Relaxed surfaces of NdNiSb2 (P4/nmm)

Miller indices refer to the conventional cell with roughly a = 4.4 Å, c = 9.8 Å. A slab's termination, or an adsorbate's site, needn't be the most stable one. Unless it was free, the lattice is the bulk crystal's, which may come from another functional.

A (101) slab with C added as an adsorbate (1 C, 8 Nd, 8 Ni and 16 Sb atoms), relaxed in r2SCAN with the first 16 atoms held:
33
Lattice="8.7685 0 0 0 10.7563 0 0 0 22.556" pbc="T T F"
Sb 1.096 7.795 6.373
Sb 5.48 7.795 6.373
Sb 1.096 2.955 6.978
Sb 5.48 2.955 6.978
Ni 3.288 8.394 7.351
Ni 7.672 8.394 7.351
Nd 3.288 5.618 7.946
Nd 7.672 5.618 7.946
Nd 1.096 10.614 8.126
Nd 5.48 10.614 8.126
Sb 3.288 2.384 8.828
Sb 7.672 2.384 8.828
Ni 1.096 7.709 8.949
Ni 5.48 7.709 8.949
Sb 3.288 8.818 9.757
Sb 7.672 8.818 9.757
Sb 1.136 5.59 10.396
Sb 5.44 5.59 10.396
Ni 7.672 6.64 10.883
Sb 1.078 1.221 11.223
Sb 5.498 1.221 11.223
Ni 3.288 6.772 11.372
Nd 3.288 3.616 11.795
Nd 7.672 3.806 11.938
Nd 1.006 8.807 12.114
Nd 5.571 8.807 12.114
Ni 1.424 5.972 12.893
Ni 5.152 5.972 12.893
C 3.288 5.707 12.993
Sb 3.288 0.658 13.077
Sb 7.672 0.716 13.094
Sb 7.672 6.606 13.487
Sb 3.288 7.54 14.1

A (101) slab with C added as an adsorbate (1 C, 8 Nd, 8 Ni and 16 Sb atoms), relaxed in r2SCAN with the first 16 atoms held:
33
Lattice="8.7685 0 0 0 10.7563 0 0 0 22.556" pbc="T T F"
Sb 1.096 7.795 6.373
Sb 5.48 7.795 6.373
Sb 1.096 2.955 6.978
Sb 5.48 2.955 6.978
Ni 3.288 8.394 7.351
Ni 7.672 8.394 7.351
Nd 3.288 5.618 7.946
Nd 7.672 5.618 7.946
Nd 1.096 10.614 8.126
Nd 5.48 10.614 8.126
Sb 3.288 2.384 8.828
Sb 7.672 2.384 8.828
Ni 1.096 7.709 8.949
Ni 5.48 7.709 8.949
Sb 3.288 8.818 9.757
Sb 7.672 8.818 9.757
Sb 5.489 5.466 10.226
Sb 1.114 5.64 10.44
Ni 7.562 6.706 11.004
Sb 1.098 1.275 11.216
Sb 5.502 1.173 11.251
Ni 3.466 6.681 11.273
Nd 3.32 3.726 11.909
Nd 7.697 3.734 11.881
Nd 1.133 8.871 12.098
Nd 5.357 8.645 12.237
Ni 5.72 5.876 12.657
Ni 1.611 6.045 12.901
C 2.897 7.367 12.915
Sb 3.277 0.696 13.087
Sb 7.698 0.688 13.098
Sb 7.979 6.52 13.512
Sb 3.902 6.036 14.304

A (101) slab with O added as an adsorbate (8 Nd, 8 Ni, 1 O and 16 Sb atoms), relaxed in r2SCAN with the first 16 atoms held:
33
Lattice="8.7685 0 0 0 10.7563 0 0 0 22.556" pbc="T T F"
Sb 1.096 7.795 6.373
Sb 5.48 7.795 6.373
Sb 1.096 2.955 6.978
Sb 5.48 2.955 6.978
Ni 3.288 8.394 7.351
Ni 7.672 8.394 7.351
Nd 3.288 5.618 7.946
Nd 7.672 5.618 7.946
Nd 1.096 10.614 8.126
Nd 5.48 10.614 8.126
Sb 3.288 2.384 8.828
Sb 7.672 2.384 8.828
Ni 1.096 7.709 8.949
Ni 5.48 7.709 8.949
Sb 3.288 8.818 9.757
Sb 7.672 8.818 9.757
Sb 5.48 5.542 10.332
Sb 1.096 5.664 10.348
Ni 3.334 6.641 11.139
Ni 7.626 6.641 11.139
Sb 1.096 1.135 11.153
Sb 5.48 1.287 11.264
Nd 1.096 8.73 12.122
Nd 5.48 8.857 12.078
Nd 3.013 3.747 12.161
Nd 7.947 3.747 12.161
Ni 5.48 6.047 12.714
Ni 1.096 5.936 12.916
Sb 3.262 0.592 13.043
Sb 7.698 0.592 13.043
O 1.096 3.998 13.193
Sb 3.332 6.83 13.66
Sb 7.629 6.83 13.66

A (101) slab (8 Nd, 8 Ni and 16 Sb atoms), relaxed in r2SCAN with the first 16 atoms held:
32
Lattice="8.7685 0 0 0 10.7563 0 0 0 22.556" pbc="T T F"
Sb 1.096 7.795 6.373
Sb 5.48 7.795 6.373
Sb 1.096 2.955 6.978
Sb 5.48 2.955 6.978
Ni 3.288 8.394 7.351
Ni 7.672 8.394 7.351
Nd 3.288 5.618 7.946
Nd 7.672 5.618 7.946
Nd 1.096 10.614 8.126
Nd 5.48 10.614 8.126
Sb 3.288 2.384 8.828
Sb 7.672 2.384 8.828
Ni 1.096 7.709 8.949
Ni 5.48 7.709 8.949
Sb 3.288 8.818 9.757
Sb 7.672 8.818 9.757
Sb 1.096 5.552 10.3
Sb 5.48 5.55 10.298
Ni 3.289 6.659 11.104
Ni 7.671 6.659 11.104
Sb 1.096 1.223 11.234
Sb 5.48 1.224 11.233
Nd 3.288 3.757 11.941
Nd 7.673 3.757 11.941
Nd 1.096 8.737 12.112
Nd 5.48 8.738 12.112
Ni 1.096 5.958 12.708
Ni 5.48 5.962 12.706
Sb 3.288 0.657 13.079
Sb 7.672 0.657 13.079
Sb 3.288 6.569 13.681
Sb 7.672 6.569 13.681
